Relaxed structures from a DFT study of interstitial H in amorphous InGaZnO4 of low density (5.24 g/cm³)

They can include metastable forms and reference structures, such as a clean host or a free molecule. Learned potentials proposed many of the starting structures, and made any amorphous part.

A periodic cell (Ga24HIn24O96Zn24, charge +1), relaxed in HSE06:
169
Lattice="13.4899 0 0 0 13.4899 0 0 0 13.4899" pbc="T T T"
In 4.857 2.875 0.037
O 11.711 8.409 0.042
O 5.905 7.823 0.101
O 10.128 11.264 0.371
O 5.582 0.839 0.527
O 9.271 3.024 0.458
In 7.63 1.721 0.639
Zn 8.248 12.225 0.58
O 2.975 2.227 0.755
O 7.209 10.641 0.758
Ga 7.548 7.496 0.911
O 7.941 5.74 1.092
O 0.581 9.185 1.381
In 3.815 0.25 1.523
O 8.863 0.297 1.454
O 6.41 3.34 1.474
O 10.934 4.934 1.541
O 2.669 6.567 1.515
Zn 0.786 6.14 1.554
O 0.634 4.092 1.709
Ga 12.435 8.465 1.76
O 3.292 10.46 1.805
Zn 10.787 0.469 1.877
Zn 2.43 8.662 1.852
Ga 10.07 3.422 2.063
Ga 10.409 10.969 2.233
Ga 7.339 10.113 2.469
O 11.296 2.167 2.628
O 12.868 6.909 2.648
O 7.632 8.222 2.619
In 1.817 2.761 2.695
O 11.145 9.35 2.713
In 7.123 4.781 2.825
O 5.572 6.25 2.882
O 11.325 12.367 2.935
O 2.456 0.806 2.96
Ga 11.46 5.781 3.034
O 8.895 10.614 3.213
O 8.766 3.552 3.309
In 3.56 5.866 3.318
O 5.745 9.913 3.329
Ga 4.165 10.914 3.338
O 4.516 12.743 3.309
O 3.638 8.022 3.502
Ga 5.603 8.023 3.489
O 3.302 3.837 3.634
Zn 9.532 8.571 3.66
O 0.471 2.229 4.221
Ga 12.181 2.71 4.163
O 10.4 6.822 4.242
Ga 3.532 0.439 4.399
O 11.945 4.544 4.351
Zn 11.894 11.888 4.656
O 7.441 5.299 4.839
O 3.28 10.524 4.87
Zn 8.772 3.722 5.192
O 4.367 1.774 5.296
Zn 3.33 8.65 5.316
O 5.715 7.936 5.356
O 11.774 1.503 5.514
Ga 3.8 3.565 5.529
O 3.726 5.596 5.479
Zn 8.845 6.477 5.635
O 8.732 8.724 5.597
O 0.038 12.269 5.585
In 0.361 0.828 5.754
Zn 2.07 11.603 5.852
O 2.553 13.479 5.918
In 11.716 6.015 5.97
In 5.769 5.855 6.08
O 11.35 10.699 6.16
O 9.938 4.958 6.401
O 8.642 2.406 6.546
O 5.468 3.863 6.5
Ga 7.06 8.555 6.468
Ga 10.218 9.299 6.621
O 2.296 3.547 6.66
Zn 2.04 5.717 6.725
Zn 10.368 1.527 6.806
O 0.041 5.932 6.818
O 2.502 7.822 6.751
Zn 4.142 0.826 7.04
O 7.413 6.8 7.113
O 10.966 7.715 7.119
Zn 13.149 10.9 7.107
O 1.548 10.653 7.409
O 6.002 0.638 7.545
In 6.805 2.629 7.515
O 0.357 1.283 7.81
O 6.483 9.57 7.825
Ga 1.871 8.974 8.006
Ga 1.835 2.53 8.105
Ga 9.823 4.277 8.121
Zn 10.537 11.712 8.134
O 10.754 0.085 8.154
O 9.617 10.071 8.209
O 10.896 2.799 8.391
O 3.292 1.556 8.646
O 8.045 4.309 8.639
Zn 0.004 6.717 8.552
O 0.165 8.656 8.65
O 2.139 5.832 8.754
O 5.203 6.739 8.764
O 12.476 11.5 8.896
Zn 12.722 13.449 8.853
Zn 12.681 2.744 9.042
O 10.8 5.609 8.982
Zn 10.455 7.571 9.025
Ga 6.75 0.004 9.077
Zn 5.113 8.884 9.062
In 7.17 6.206 9.184
O 8.052 1.302 9.428
O 5.803 3.024 9.423
O 3.147 8.642 9.438
In 7.93 9.721 9.422
O 0.92 3.324 9.471
Ga 3.54 6.719 9.456
O 7.653 11.962 9.483
H 11.483 5.397 9.646
O 8.617 7.618 9.701
In 10.113 1.231 9.891
Ga 4.527 1.855 9.976
In 12.736 9.825 10.168
O 5.356 0.213 10.319
O 13.082 5.931 10.278
O 12.248 1.203 10.396
In 7.617 3.165 10.502
O 6.322 8.947 10.525
In 1.402 5.021 10.607
O 11.138 8.511 10.654
O 9.633 2.93 11.014
Ga 8.443 12.204 11.121
O 7.528 5.384 11.196
O 2.998 6.438 11.24
O 10.121 12.923 11.156
Zn 2.204 8.367 11.324
O 8.632 10.385 11.44
Zn 8.911 6.834 11.518
O 0.339 8.615 11.513
O 3.859 2.178 11.662
In 12.335 7.053 11.932
O 10.532 5.947 11.986
O 12.091 10.832 12.017
Ga 12.61 1.394 12.206
O 0.935 0.981 12.311
O 1.497 3.84 12.304
O 1.6 10.958 12.316
O 5.203 10.999 12.259
In 5.417 13.051 12.28
O 6.796 2.803 12.409
Zn 1.56 12.753 12.446
O 7.522 13.077 12.424
Ga 2.257 2.224 12.507
In 10.249 9.445 12.483
In 6.678 9.524 12.461
In 10.393 4.047 12.579
Ga 11.146 12.291 12.58
O 12.266 3.109 12.753
O 8.541 8.187 12.974
O 3.102 8.598 13.034
In 6.91 4.811 13.1
Zn 0.188 9.83 13.08
O 4.855 4.934 13.163
O 0.025 5.967 13.24
O 3.402 12.859 13.212
In 4.008 6.769 13.266
In 3.461 10.634 13.251
O 11.83 0.246 13.416
Ga 0.082 4.175 13.467

A periodic cell (Ga24HIn24O96Zn24, charge +1), relaxed in r2SCAN:
169
Lattice="13.4899 0 0 0 13.4899 0 0 0 13.4899" pbc="T T T"
O 11.687 8.354 -0.001
In 4.84 2.857 0.074
O 5.899 7.827 0.103
O 10.097 11.244 0.337
O 9.211 3.025 0.487
O 5.556 0.811 0.554
In 7.613 1.655 0.61
Zn 8.229 12.196 0.585
O 7.153 10.637 0.744
O 2.958 2.2 0.799
Ga 7.533 7.492 0.936
O 7.955 5.742 1.138
O 0.573 9.158 1.326
In 3.785 0.192 1.54
O 8.866 0.259 1.462
O 6.407 3.334 1.492
O 10.89 4.919 1.509
Zn 0.774 6.16 1.524
O 2.655 6.571 1.485
O 0.644 4.119 1.712
Ga 12.413 8.46 1.714
Zn 10.802 0.466 1.844
Zn 2.42 8.647 1.813
O 3.283 10.443 1.778
Ga 10.017 3.41 2.094
Ga 10.394 10.978 2.201
Ga 7.315 10.108 2.459
O 11.27 2.174 2.627
O 12.846 6.906 2.615
O 7.631 8.223 2.641
In 1.828 2.747 2.68
O 11.134 9.353 2.674
O 5.534 6.279 2.836
In 7.065 4.79 2.868
O 11.33 12.365 2.902
O 2.451 0.774 3.003
Ga 11.425 5.795 2.999
O 8.881 10.618 3.193
In 3.528 5.86 3.315
O 5.726 9.901 3.341
Ga 4.135 10.881 3.338
O 4.529 12.703 3.327
O 8.735 3.574 3.358
O 3.592 8.018 3.493
Ga 5.568 8.021 3.52
O 3.322 3.824 3.63
Zn 9.527 8.605 3.658
Ga 12.176 2.731 4.148
O 0.469 2.26 4.193
O 10.375 6.84 4.218
O 11.934 4.576 4.335
Ga 3.573 0.423 4.42
Zn 11.901 11.839 4.602
O 3.211 10.469 4.846
O 7.352 5.32 4.888
Zn 8.728 3.773 5.22
O 4.37 1.789 5.316
Zn 3.127 8.6 5.268
O 5.692 7.95 5.383
O 11.783 1.521 5.491
Ga 3.771 3.57 5.537
O 3.667 5.611 5.496
O 0.063 12.245 5.501
Zn 8.765 6.534 5.602
O 8.749 8.752 5.608
In 0.385 0.807 5.691
Zn 2.051 11.601 5.823
O 2.604 13.446 5.93
In 11.646 6.015 5.968
O 11.401 10.672 6.094
In 5.69 5.915 6.226
O 9.849 5.048 6.384
O 5.401 3.894 6.542
Ga 7.057 8.601 6.461
O 2.22 7.747 6.646
Ga 10.252 9.337 6.635
O 8.728 2.616 6.741
O 2.239 3.55 6.663
Zn 2.013 5.593 6.786
Zn 10.502 1.629 6.872
Zn 4.092 0.867 7.081
O 7.431 6.871 7.147
O 11.015 7.737 7.137
Zn 13.128 11.007 7.104
O 13.218 5.492 7.196
O 1.531 10.669 7.395
O 5.984 0.697 7.557
In 6.741 2.695 7.573
O 0.479 1.122 7.725
O 6.472 9.629 7.818
Ga 1.823 8.978 7.948
Ga 9.62 4.18 8.01
Ga 1.687 2.5 8.113
O 10.767 0.168 8.179
O 9.647 10.137 8.216
Zn 10.524 11.805 8.278
O 10.976 2.955 8.38
O 5.161 6.696 8.587
Zn 0.01 6.796 8.601
O 0.129 8.675 8.627
O 3.231 1.622 8.668
Zn 12.533 4.149 8.746
O 7.896 4.365 8.665
O 2.091 5.898 8.736
Zn 12.76 0.152 8.878
O 12.47 11.574 8.894
Zn 10.465 7.527 9.008
Zn 5.084 8.957 9.015
Ga 6.769 0.055 9.078
O 10.618 5.512 9.052
In 7.135 6.301 9.232
O 3.147 8.651 9.345
O 8.082 1.345 9.45
O 0.75 3.415 9.376
Ga 3.546 6.737 9.402
In 7.935 9.734 9.409
O 5.744 3.052 9.487
O 7.629 11.978 9.479
O 8.65 7.655 9.732
In 10.21 1.349 9.917
Ga 4.481 1.855 9.992
H 10.585 5.357 10.022
In 12.718 9.883 10.14
O 13.086 5.826 10.24
O 5.345 0.218 10.297
O 12.22 1.036 10.532
In 7.592 3.188 10.529
O 6.302 8.814 10.475
In 1.454 4.973 10.599
O 11.147 8.507 10.62
O 9.625 3.014 11.046
Ga 8.408 12.229 11.125
O 10.091 12.906 11.137
O 7.49 5.426 11.24
O 3.035 6.439 11.191
Zn 2.195 8.348 11.293
O 8.571 10.384 11.434
O 0.333 8.595 11.454
Zn 8.874 6.848 11.558
O 3.85 2.095 11.711
O 10.523 5.897 11.824
In 12.336 7.029 11.864
O 12.089 10.829 12.023
O 5.2 10.985 12.16
Ga 12.592 1.37 12.262
O 1.528 3.802 12.306
O 1.598 10.92 12.253
In 5.384 13.063 12.264
O 0.913 0.939 12.433
O 6.767 2.773 12.423
In 6.664 9.5 12.421
Zn 1.511 12.706 12.434
O 7.498 13.104 12.448
Ga 2.247 2.165 12.55
In 10.238 9.446 12.459
Ga 11.127 12.307 12.556
In 10.408 4.064 12.671
O 12.263 3.089 12.826
O 8.535 8.182 12.991
O 3.097 8.582 12.991
Zn 0.182 9.809 13.036
In 6.926 4.774 13.155
O 4.85 4.912 13.166
O 0.031 5.956 13.196
In 3.473 10.619 13.212
O 3.376 12.828 13.201
In 4.024 6.758 13.257
O 11.781 0.229 13.484
Ga 0.107 4.163 13.461

A periodic cell (Ga24HIn24O96Zn24, charge +1), relaxed in HSE06:
169
Lattice="13.4899 0 0 0 13.4899 0 0 0 13.4899" pbc="T T T"
In 4.847 2.87 0.048
O 11.668 8.353 0.003
O 5.903 7.825 0.084
O 10.099 11.255 0.35
O 5.566 0.834 0.535
O 9.241 3.027 0.484
Zn 8.229 12.223 0.579
In 7.61 1.711 0.655
O 2.975 2.229 0.786
O 7.185 10.635 0.752
Ga 7.539 7.503 0.916
O 7.925 5.743 1.093
O 0.551 9.177 1.33
In 3.812 0.229 1.533
O 8.847 0.291 1.465
O 6.384 3.339 1.49
Zn 0.771 6.14 1.525
O 2.653 6.57 1.493
O 10.884 4.944 1.554
O 0.649 4.099 1.696
Ga 12.405 8.456 1.712
Zn 2.397 8.654 1.81
O 3.273 10.44 1.789
Zn 10.795 0.47 1.858
Ga 10.035 3.421 2.091
Ga 10.388 10.977 2.209
Ga 7.327 10.101 2.461
O 11.273 2.181 2.641
O 12.859 6.916 2.622
O 7.653 8.223 2.617
In 1.828 2.753 2.682
O 11.127 9.351 2.67
In 7.085 4.794 2.822
O 5.542 6.277 2.847
O 11.318 12.36 2.917
O 2.484 0.803 2.984
Ga 11.453 5.799 3.03
O 8.88 10.622 3.205
O 8.719 3.546 3.327
In 3.541 5.859 3.303
O 5.724 9.893 3.311
Ga 4.14 10.887 3.33
O 4.527 12.709 3.309
O 3.588 8.003 3.498
Ga 5.553 8.025 3.511
O 3.295 3.842 3.64
Zn 9.532 8.599 3.657
O 0.474 2.234 4.189
Ga 12.188 2.731 4.155
O 10.406 6.842 4.244
Ga 3.579 0.427 4.409
O 11.959 4.575 4.358
Zn 11.901 11.828 4.614
O 7.389 5.322 4.829
O 3.225 10.471 4.839
Zn 8.717 3.749 5.194
O 4.367 1.787 5.315
Zn 3.114 8.607 5.263
O 5.72 7.94 5.36
O 11.79 1.526 5.497
Ga 3.786 3.567 5.533
O 3.719 5.612 5.48
O 0.063 12.243 5.509
Zn 8.783 6.529 5.595
O 8.751 8.729 5.619
In 0.371 0.796 5.691
Zn 2.062 11.595 5.827
O 2.615 13.437 5.909
In 11.63 6.003 5.987
In 5.746 5.883 6.115
O 11.394 10.663 6.112
O 9.839 5.026 6.376
O 5.44 3.888 6.509
Ga 7.058 8.58 6.465
Ga 10.245 9.325 6.646
O 8.708 2.594 6.716
O 2.275 3.577 6.677
O 2.223 7.744 6.651
Zn 2.112 5.62 6.81
Zn 10.487 1.612 6.866
Zn 4.092 0.842 7.076
O 7.398 6.83 7.125
O 11.004 7.728 7.146
Zn 13.142 10.983 7.111
O 13.167 5.479 7.227
O 1.544 10.639 7.381
O 5.984 0.684 7.564
In 6.74 2.673 7.562
O 0.493 1.128 7.712
O 6.482 9.606 7.814
Ga 9.616 4.166 8.003
Ga 1.829 8.961 7.969
Ga 1.7 2.507 8.104
O 10.772 0.16 8.181
O 9.634 10.134 8.213
Zn 10.549 11.788 8.248
O 10.961 2.943 8.368
Zn 13.482 6.792 8.604
O 0.132 8.673 8.637
O 3.234 1.618 8.661
Zn 12.535 4.121 8.694
O 7.895 4.331 8.658
O 5.176 6.751 8.716
O 2.12 5.896 8.757
Zn 12.765 0.16 8.88
O 12.478 11.553 8.896
Zn 10.435 7.513 9.016
Zn 5.101 8.93 9.037
Ga 6.76 0.048 9.09
O 10.588 5.502 9.055
In 7.142 6.255 9.202
O 0.754 3.425 9.355
O 3.134 8.651 9.369
In 7.931 9.747 9.411
O 8.082 1.324 9.458
O 5.754 3.02 9.476
Ga 3.543 6.747 9.467
O 7.626 11.979 9.483
O 8.608 7.648 9.709
In 10.209 1.33 9.914
Ga 4.475 1.847 9.989
H 10.571 5.341 10.019
In 12.695 9.865 10.144
O 5.337 0.216 10.313
O 13.089 5.853 10.262
O 12.216 1.039 10.534
In 7.59 3.16 10.522
O 6.308 8.934 10.502
In 1.431 4.975 10.59
O 11.131 8.497 10.626
O 9.615 2.993 11.024
Ga 8.417 12.225 11.121
O 7.49 5.417 11.21
O 2.995 6.442 11.231
O 10.085 12.924 11.157
Zn 2.172 8.362 11.321
O 8.601 10.39 11.432
Zn 8.87 6.851 11.536
O 0.308 8.61 11.467
O 3.839 2.14 11.694
O 10.514 5.882 11.825
In 12.319 7.029 11.879
O 12.065 10.827 12.018
O 5.19 10.997 12.233
Ga 12.596 1.368 12.263
O 1.492 3.809 12.289
O 1.599 10.941 12.282
In 5.394 13.055 12.273
O 0.921 0.962 12.425
O 6.783 2.807 12.431
In 6.67 9.529 12.441
O 7.491 13.081 12.434
Ga 2.245 2.195 12.55
In 10.236 9.453 12.465
Zn 1.539 12.733 12.451
In 10.393 4.04 12.629
Ga 11.12 12.308 12.563
O 12.245 3.083 12.825
O 8.538 8.184 12.975
O 3.092 8.593 13.012
Zn 0.167 9.835 13.038
In 6.89 4.816 13.104
O 4.833 4.929 13.164
O 13.48 5.951 13.217
In 3.457 10.629 13.236
O 3.39 12.845 13.221
In 4.012 6.773 13.266
O 11.797 0.22 13.482
Ga 0.083 4.161 13.456

A periodic cell (Ga24HIn24O96Zn24, charge +1), relaxed in r2SCAN:
169
Lattice="13.4899 0 0 0 13.4899 0 0 0 13.4899" pbc="T T T"
O 11.785 0.215 0.002
O 11.695 8.334 0.001
In 4.837 2.848 0.096
O 5.903 7.809 0.112
O 10.105 11.229 0.347
O 9.217 2.981 0.518
O 5.552 0.801 0.566
In 7.605 1.639 0.628
Zn 8.234 12.183 0.595
O 2.954 2.185 0.811
O 7.16 10.623 0.753
Ga 7.536 7.479 0.949
O 7.96 5.729 1.156
O 0.582 9.138 1.34
O 8.859 0.24 1.482
O 6.406 3.326 1.515
O 10.876 4.885 1.497
Zn 0.781 6.153 1.522
O 2.657 6.573 1.505
In 3.777 0.183 1.553
O 0.644 4.112 1.717
Ga 12.417 8.444 1.718
O 3.285 10.448 1.8
Zn 10.794 0.448 1.853
Zn 2.428 8.648 1.856
Ga 10.015 3.376 2.123
Ga 10.405 10.963 2.21
Ga 7.321 10.104 2.471
O 11.272 2.145 2.646
O 12.836 6.879 2.602
In 1.827 2.743 2.696
O 7.614 8.212 2.655
O 11.142 9.338 2.68
In 7.073 4.777 2.897
O 5.541 6.26 2.861
O 11.336 12.353 2.91
O 2.45 0.769 3.021
Ga 11.411 5.774 2.984
O 8.893 10.598 3.201
In 3.53 5.862 3.336
O 4.542 12.712 3.334
O 8.741 3.562 3.39
O 5.736 9.904 3.355
Ga 4.15 10.89 3.353
O 3.615 8.023 3.508
Ga 5.592 8.013 3.515
O 3.317 3.823 3.645
Zn 9.531 8.596 3.67
O 0.466 2.249 4.204
Ga 12.174 2.716 4.166
O 10.375 6.834 4.206
O 11.896 4.551 4.316
Ga 3.578 0.423 4.435
Zn 11.906 11.85 4.617
O 7.375 5.328 4.916
O 3.258 10.492 4.881
Zn 8.77 3.798 5.248
O 4.38 1.789 5.326
Zn 3.293 8.621 5.327
O 5.676 7.96 5.394
O 11.791 1.523 5.528
O 3.665 5.602 5.511
O 0.068 12.249 5.516
Ga 3.767 3.566 5.559
Zn 8.789 6.541 5.646
O 8.74 8.759 5.615
In 0.403 0.811 5.716
In 11.694 6.053 5.926
Zn 2.063 11.595 5.851
O 2.609 13.447 5.946
O 11.389 10.69 6.112
In 5.689 5.916 6.246
O 9.908 5.064 6.408
Ga 7.051 8.605 6.473
O 5.41 3.893 6.555
Ga 10.242 9.349 6.643
O 2.238 3.525 6.677
Zn 1.975 5.629 6.73
O 2.42 7.794 6.734
O 8.765 2.645 6.779
Zn 10.519 1.633 6.913
O 13.436 5.763 6.921
Zn 4.103 0.882 7.094
O 10.985 7.74 7.134
Zn 13.119 11.028 7.116
O 7.432 6.88 7.162
O 1.512 10.679 7.425
O 5.999 0.71 7.571
In 6.757 2.708 7.594
O 0.477 1.116 7.753
O 6.465 9.632 7.832
Ga 9.639 4.199 8.031
Ga 1.835 8.99 7.973
Ga 1.687 2.497 8.128
O 10.762 0.166 8.212
O 9.64 10.138 8.23
Zn 10.522 11.802 8.297
O 10.966 2.951 8.47
Zn 0.037 6.719 8.575
O 5.163 6.703 8.589
O 3.238 1.621 8.685
O 7.906 4.377 8.684
O 2.096 5.864 8.738
O 0.159 8.622 8.661
Zn 12.753 0.147 8.9
O 12.464 11.564 8.917
Zn 10.46 7.533 9.001
Zn 5.081 8.959 9.034
Ga 6.773 0.057 9.094
O 10.606 5.52 9.096
Zn 12.448 3.98 9.188
In 7.13 6.308 9.251
O 0.777 3.378 9.443
Ga 3.533 6.746 9.377
O 3.151 8.664 9.4
In 7.932 9.731 9.421
O 8.079 1.349 9.476
O 5.752 3.055 9.508
O 7.636 11.98 9.494
O 8.652 7.654 9.751
In 10.185 1.33 9.962
Ga 4.488 1.854 10.006
H 10.523 5.398 10.071
In 12.735 9.854 10.141
O 13.075 5.727 10.222
O 5.348 0.213 10.308
O 12.218 1.08 10.536
O 6.305 8.808 10.489
In 7.598 3.2 10.553
In 1.508 4.971 10.618
O 11.159 8.485 10.625
O 9.627 3.014 11.091
Ga 8.411 12.218 11.144
O 3.052 6.435 11.188
O 10.098 12.894 11.158
O 7.483 5.429 11.263
Zn 2.217 8.365 11.29
O 8.577 10.373 11.447
O 0.342 8.558 11.466
Zn 8.872 6.844 11.574
O 3.859 2.081 11.727
O 10.523 5.882 11.833
In 12.339 7.006 11.857
O 12.096 10.808 12.028
O 5.202 10.978 12.179
Ga 12.592 1.363 12.278
O 1.547 3.79 12.321
O 1.599 10.901 12.26
In 5.382 13.057 12.275
O 0.913 0.923 12.435
O 6.766 2.774 12.444
In 6.665 9.489 12.435
Zn 1.508 12.687 12.441
In 10.248 9.431 12.464
O 7.5 13.096 12.461
Ga 2.251 2.145 12.558
Ga 11.138 12.284 12.571
In 10.4 4.066 12.73
O 12.269 3.091 12.816
O 8.542 8.173 13.01
O 3.103 8.579 13
Zn 0.192 9.777 13.043
In 6.909 4.775 13.178
O 4.836 4.904 13.189
O 0.047 5.943 13.181
In 3.475 10.612 13.232
O 3.371 12.819 13.211
In 4.017 6.753 13.266
Ga 0.12 4.15 13.464

A periodic cell (Ga24HIn24O96Zn24, charge +1), relaxed in HSE06:
169
Lattice="13.4899 0 0 0 13.4899 0 0 0 13.4899" pbc="T T T"
O 11.801 0.204 0.005
O 11.679 8.331 0.003
In 4.844 2.861 0.071
O 5.906 7.808 0.093
O 10.106 11.237 0.362
O 5.562 0.822 0.546
O 9.241 2.983 0.516
Zn 8.232 12.207 0.589
In 7.599 1.692 0.674
O 2.971 2.213 0.798
O 7.193 10.618 0.762
Ga 7.538 7.489 0.931
O 7.927 5.729 1.116
O 0.562 9.153 1.344
In 3.805 0.219 1.546
O 8.839 0.269 1.486
O 6.383 3.328 1.516
O 10.87 4.903 1.532
Zn 0.78 6.133 1.513
O 2.657 6.574 1.512
O 0.652 4.094 1.695
Ga 12.41 8.439 1.715
O 3.277 10.445 1.81
Zn 10.786 0.447 1.87
Zn 2.408 8.654 1.857
Ga 10.03 3.384 2.121
Ga 10.398 10.958 2.22
Ga 7.33 10.097 2.475
O 12.848 6.883 2.601
O 7.625 8.21 2.636
O 11.271 2.148 2.66
In 1.827 2.751 2.697
O 11.136 9.333 2.674
In 7.087 4.78 2.856
O 5.546 6.256 2.878
O 11.321 12.344 2.927
O 2.484 0.8 3.001
Ga 11.439 5.773 3.006
O 8.892 10.594 3.215
In 3.539 5.862 3.329
O 5.733 9.899 3.33
Ga 4.154 10.898 3.348
O 4.538 12.72 3.32
O 8.726 3.538 3.361
O 3.612 8.01 3.511
Ga 5.58 8.017 3.51
O 3.287 3.842 3.654
Zn 9.538 8.587 3.672
O 0.47 2.22 4.196
Ga 12.186 2.711 4.17
O 10.408 6.831 4.228
O 11.926 4.548 4.333
Ga 3.587 0.435 4.424
Zn 11.91 11.834 4.629
O 7.406 5.324 4.863
O 3.26 10.494 4.869
Zn 8.758 3.774 5.223
O 4.374 1.797 5.328
Zn 3.243 8.624 5.31
O 5.71 7.947 5.373
O 11.799 1.526 5.532
O 3.696 5.605 5.499
O 0.068 12.248 5.525
Ga 3.769 3.574 5.56
Zn 8.808 6.528 5.639
O 8.752 8.728 5.629
In 0.391 0.8 5.716
In 11.693 6.036 5.944
Zn 2.078 11.596 5.857
O 2.618 13.447 5.925
In 5.732 5.888 6.136
O 11.392 10.672 6.129
O 9.909 5.042 6.4
O 5.436 3.894 6.534
Ga 7.058 8.578 6.477
O 2.255 3.546 6.686
O 2.378 7.798 6.723
Ga 10.245 9.33 6.657
O 8.746 2.629 6.762
Zn 1.985 5.639 6.753
Zn 10.513 1.617 6.911
O 13.418 5.749 6.949
Zn 4.101 0.867 7.09
O 7.401 6.832 7.139
O 10.986 7.723 7.146
Zn 13.14 11.006 7.126
O 1.536 10.671 7.424
O 5.999 0.706 7.582
In 6.752 2.695 7.587
O 0.491 1.115 7.742
O 6.485 9.606 7.828
Ga 9.633 4.174 8.017
Ga 1.845 8.989 7.99
Ga 1.689 2.504 8.121
O 10.766 0.159 8.217
O 9.634 10.131 8.228
Zn 10.546 11.786 8.271
O 10.96 2.941 8.458
Zn 0.04 6.744 8.577
O 3.238 1.627 8.679
O 7.911 4.344 8.681
O 5.18 6.758 8.711
O 0.162 8.644 8.671
O 2.116 5.875 8.757
Zn 12.758 0.152 8.905
O 12.472 11.547 8.922
Zn 10.438 7.514 9.01
Ga 6.768 0.053 9.105
Zn 12.443 4.007 9.144
O 10.598 5.497 9.095
Zn 5.104 8.932 9.054
In 7.137 6.261 9.22
O 0.77 3.401 9.413
Ga 3.534 6.753 9.435
O 3.142 8.664 9.414
In 7.935 9.741 9.422
O 8.084 1.329 9.492
O 5.765 3.027 9.501
O 7.636 11.981 9.496
O 8.616 7.64 9.725
In 10.19 1.317 9.962
Ga 4.484 1.849 10.003
H 10.512 5.376 10.065
O 13.073 5.752 10.224
In 12.711 9.842 10.15
O 5.341 0.212 10.322
O 12.215 1.072 10.545
O 6.318 8.923 10.515
In 7.6 3.173 10.551
In 1.486 4.976 10.607
O 11.145 8.474 10.631
O 9.621 2.996 11.076
Ga 8.42 12.213 11.137
O 7.483 5.42 11.235
O 3.014 6.436 11.222
O 10.092 12.911 11.179
Zn 2.198 8.38 11.31
O 8.61 10.378 11.444
O 0.319 8.569 11.475
Zn 8.868 6.845 11.554
O 3.85 2.122 11.712
O 10.515 5.866 11.831
In 12.322 7.006 11.866
O 12.073 10.805 12.027
Ga 12.595 1.357 12.284
O 1.512 3.792 12.296
O 1.602 10.919 12.288
O 5.194 10.989 12.251
In 5.392 13.049 12.282
O 0.92 0.943 12.433
O 7.492 13.069 12.447
O 6.78 2.806 12.454
In 10.246 9.436 12.473
In 6.671 9.517 12.454
Zn 1.535 12.711 12.459
Ga 2.251 2.171 12.557
Ga 11.131 12.285 12.579
In 10.389 4.046 12.7
O 12.252 3.082 12.821
O 8.546 8.173 12.996
O 3.1 8.589 13.012
Zn 0.182 9.796 13.045
In 6.876 4.814 13.129
O 4.821 4.921 13.189
O 0.013 5.935 13.189
O 3.385 12.834 13.231
In 4.005 6.768 13.273
In 3.46 10.62 13.255
Ga 0.1 4.146 13.453
